Relaxed point defects in MgCd3S4 (P-43m)

Each is one defect in a periodic cell, named by the atoms that it adds and removes. Nearby atoms may have rearranged, and its site needn't be the most stable one. Unless it was free, the lattice is the bulk crystal's, which may come from another functional.

Ag in place of one Mg atom (AgCd18Mg5S24, charge +1, atomic moments summing to 1.4 μB), relaxed in r2SCAN+rVV10:
48
Lattice="-5.7987 -5.7987 5.7987 -5.7987 5.7987 5.7987 -5.7987 0 -11.5974" pbc="T T T"
S -7.212 1.41 -7.207
Cd -8.681 -2.914 -5.829
Mg -5.809 0.002 -5.788
Cd -8.668 2.913 -5.785
S -10.18 -4.419 -4.408
S -7.23 -1.42 -4.395
S -10.186 1.444 -4.4
S -4.387 1.42 -4.385
Cd -14.422 0.015 -2.967
Cd -11.61 -2.922 -2.909
Cd -8.701 0.013 -2.909
Cd -2.929 -0.028 -2.92
Cd -11.573 2.935 -2.911
S -15.891 -1.388 -1.474
S -10.187 -1.426 -1.439
S -4.412 -1.398 -1.408
S -12.984 1.426 -1.44
S -7.212 1.41 -1.411
S -10.188 4.407 -1.403
Cd -8.699 -2.89 -0.003
Mg -11.579 0.008 -0.021
Mg -5.819 0.002 0.016
Cd -8.694 2.901 -0.004
S -12.984 -1.394 1.402
S -7.208 -1.432 1.438
S -10.179 1.411 1.404
S -4.412 1.422 1.427
S -7.205 4.409 1.401
S -1.496 -1.373 1.466
Cd -11.598 -2.894 2.909
Cd -5.781 -2.925 2.906
Cd -14.465 -0.029 2.916
Cd -8.692 0.012 2.904
Cd -11.593 2.902 2.883
Cd -5.813 2.932 2.899
Cd -2.971 0.025 2.96
S -7.224 -4.415 4.408
S -10.172 -1.411 4.391
S -4.418 -1.431 4.418
S -13.009 1.422 4.381
S -7.204 1.444 4.392
Cd -8.718 -2.908 5.818
Mg -11.587 0.008 5.786
Mg -5.798 0.025 5.796
Cd -8.716 2.918 5.774
Ag -5.794 5.691 5.787
S -7.174 -1.433 7.171
S -10.174 1.415 7.203

Ag in place of one Mg atom (AgCd18Mg5S24, charge +3), relaxed in r2SCAN+rVV10:
48
Lattice="-5.7987 -5.7987 5.7987 -5.7987 5.7987 5.7987 -5.7987 0 -11.5974" pbc="T T T"
S -7.204 1.328 -7.288
S -10.213 -1.502 -7.173
Cd -8.532 -2.779 -5.864
Mg -5.745 -0.027 -5.845
Cd -8.398 2.595 -5.513
S -4.411 1.446 -4.48
S -10.004 -4.39 -4.388
S -7.125 -1.379 -4.383
S -10.19 1.342 -4.411
S -13.195 4.108 -4.198
Cd -2.994 -0.026 -3.053
Cd -14.197 0.292 -3.135
Cd -8.65 -0.038 -2.893
Cd -11.443 2.849 -2.857
Cd -11.694 -2.825 -2.809
S -10.133 -1.47 -1.46
S -4.336 -1.432 -1.463
S -7.18 1.405 -1.452
S -12.931 1.386 -1.366
S -10.137 4.383 -1.428
Mg -5.784 -0.052 -0.101
Cd -8.683 2.857 -0.052
Cd -8.639 -2.91 -0.008
Mg -11.484 -0.051 -0.021
Ag -1.269 -0.041 -0.015
S -16.298 0.06 -0.004
S -4.336 1.337 1.337
S -12.974 -1.388 1.366
S -7.162 -1.403 1.367
S -10.123 1.377 1.377
S -7.206 4.382 1.379
Cd -6.128 2.53 2.551
Cd -5.725 -2.867 2.806
Cd -11.529 2.857 2.834
Cd -11.572 -2.921 2.872
Cd -8.678 -0.06 2.857
Cd -14.34 -0.084 3.019
Cd -3.014 -0.059 2.959
S -7.395 -4.214 4.164
S -10.227 -1.379 4.318
S -12.94 1.446 4.377
S -7.196 1.351 4.411
Mg -11.615 -0.038 5.747
Cd -8.804 2.776 5.717
Cd -8.814 -2.813 5.755
Mg -5.777 -0.069 5.775
S -7.215 -1.473 7.174
S -10.226 1.313 7.211

Ag in place of one Mg atom (AgCd18Mg5S24, atomic moments summing to 0.7 μB), relaxed in r2SCAN+rVV10:
48
Lattice="-5.7987 -5.7987 5.7987 -5.7987 5.7987 5.7987 -5.7987 0 -11.5974" pbc="T T T"
S -7.236 1.422 -7.202
Cd -8.706 -2.95 -5.799
Mg -5.827 -0.005 -5.814
Cd -8.7 2.951 -5.803
S -7.23 -1.422 -4.403
S -10.191 1.446 -4.404
S -4.422 1.421 -4.428
S -10.125 -4.436 -4.321
Cd -14.425 0 -2.962
Cd -2.956 -0.018 -2.964
Cd -11.586 -2.939 -2.904
Cd -5.804 -2.9 -2.911
Cd -8.707 0.01 -2.921
Cd -11.589 2.948 -2.915
S -10.189 -1.408 -1.429
S -4.411 -1.401 -1.421
S -12.983 1.424 -1.436
S -7.207 1.401 -1.421
S -10.181 4.392 -1.392
Cd -8.7 -2.886 -0.004
Mg -11.59 0.006 -0.012
Mg -5.808 -0.002 0.008
Cd -8.693 2.881 -0.005
S -12.984 -1.399 1.415
S -7.207 -1.417 1.428
S -10.183 1.403 1.414
S -4.412 1.418 1.423
S -7.212 4.393 1.387
S -1.474 -1.354 1.472
Cd -11.587 -2.897 2.904
Cd -5.806 -2.944 2.902
Cd -8.686 0.01 2.915
Cd -5.796 2.946 2.902
Cd -14.437 -0.016 2.958
Cd -2.969 0.01 2.956
S -7.276 -4.435 4.322
S -4.423 -1.451 4.42
S -10.17 -1.415 4.398
S -12.973 1.424 4.423
S -7.199 1.446 4.395
Cd -8.693 -2.944 5.791
Mg -11.569 0.002 5.811
Mg -5.798 0.016 5.796
Cd -8.688 2.952 5.789
Ag -5.798 5.797 5.795
S -7.17 -1.451 7.17
S -10.151 1.427 7.198
S -10.119 -1.365 10.117

Ag in place of one Mg atom (AgCd18Mg5S24, charge +2, atomic moments summing to 0.7 μB), loosely relaxed in r2SCAN+rVV10:
48
Lattice="-5.7987 -5.7987 5.7987 -5.7987 5.7987 5.7987 -5.7987 0 -11.5974" pbc="T T T"
S -7.238 1.381 -7.298
S -10.236 -1.482 -7.15
Cd -8.516 -2.783 -5.887
Mg -5.766 0.012 -5.885
Cd -8.438 2.706 -5.55
S -9.903 -4.453 -4.471
S -4.405 1.436 -4.494
S -7.113 -1.359 -4.409
S -10.174 1.366 -4.437
Cd -11.633 -2.964 -2.979
Cd -3.015 -0.01 -2.992
Cd -14.275 0.294 -2.983
Cd -8.661 -0.04 -2.918
Cd -5.74 2.841 -2.902
Cd -11.442 2.905 -2.92
S -10.15 -1.53 -1.542
S -4.39 -1.454 -1.465
S -10.127 4.422 -1.457
S -12.842 1.428 -1.367
S -7.205 1.4 -1.446
S -16.053 -0.095 -0.105
Mg -11.459 -0.091 -0.066
Mg -5.793 -0.043 -0.086
Cd -8.713 2.875 -0.062
Cd -8.648 -2.888 -0.012
Ag -1.114 -0.074 -0.033
S -12.896 -1.402 1.394
S -7.18 -1.386 1.379
S -10.13 1.358 1.36
S -4.38 1.362 1.363
S -7.252 4.385 1.398
Cd -6.175 2.535 2.579
Cd -11.552 2.846 2.808
Cd -5.772 -2.876 2.85
Cd -8.707 -0.066 2.885
Cd -14.296 -0.057 2.993
Cd -3.026 -0.054 2.953
S -7.424 -4.21 4.187
S -10.242 -1.388 4.36
S -7.243 1.358 4.441
S -12.922 1.454 4.406
Cd -8.792 -2.823 5.788
Mg -5.819 -0.064 5.812
Mg -11.624 -0.042 5.791
Cd -8.841 2.805 5.767
S -7.263 -1.432 7.244
S -10.247 1.308 7.257
S -7.433 4.118 7.411
